Relaxed structures from a DFT study of gaseous Mo(allyl); name: (allyl)molybdenum

They can include metastable forms and fragments. An ion may have rearranged or come apart. Learned potentials proposed many of the starting structures.

The neutral form of Mo(allyl) (3 C, 5 H and 1 Mo atoms, quartet), relaxed in ωB97X-D3(BJ):
9
pbc="F F F"
Mo -1.615 -0.279 -0.524
C 0.023 -1.119 0.565
C 0.089 0.324 0.471
C 0.132 0.91 -0.852
H -0.133 -1.538 1.557
H 0.681 -1.728 -0.056
H -0.032 0.947 1.354
H 0.8 0.489 -1.605
H 0.056 1.994 -0.91

The cation of Mo(allyl) (3 C, 5 H and 1 Mo atoms, charge +1, quintet), relaxed in ωB97X-D3(BJ):
9
pbc="F F F"
Mo -1.603 -0.398 -0.722
C 0.057 -1.056 0.604
C 0.173 0.34 0.508
C 0.182 0.927 -0.769
H -0.136 -1.516 1.567
H 0.588 -1.68 -0.118
H -0.067 0.954 1.373
H 0.721 0.426 -1.575
H 0.086 2.003 -0.868

The anion of Mo(allyl) (3 C, 5 H and 1 Mo atoms, charge -1, quintet), relaxed in ωB97X-D3(BJ):
9
pbc="F F F"
Mo -0.797 1.557 0.241
C -0.793 -0.534 0.813
C 0.492 -0.089 0.295
C 0.508 0.422 -1.067
H -1.42 -1.185 0.195
H -0.818 -0.817 1.866
H 1.381 -0.062 0.924
H 1.45 0.851 -1.412
H -0.002 -0.142 -1.854
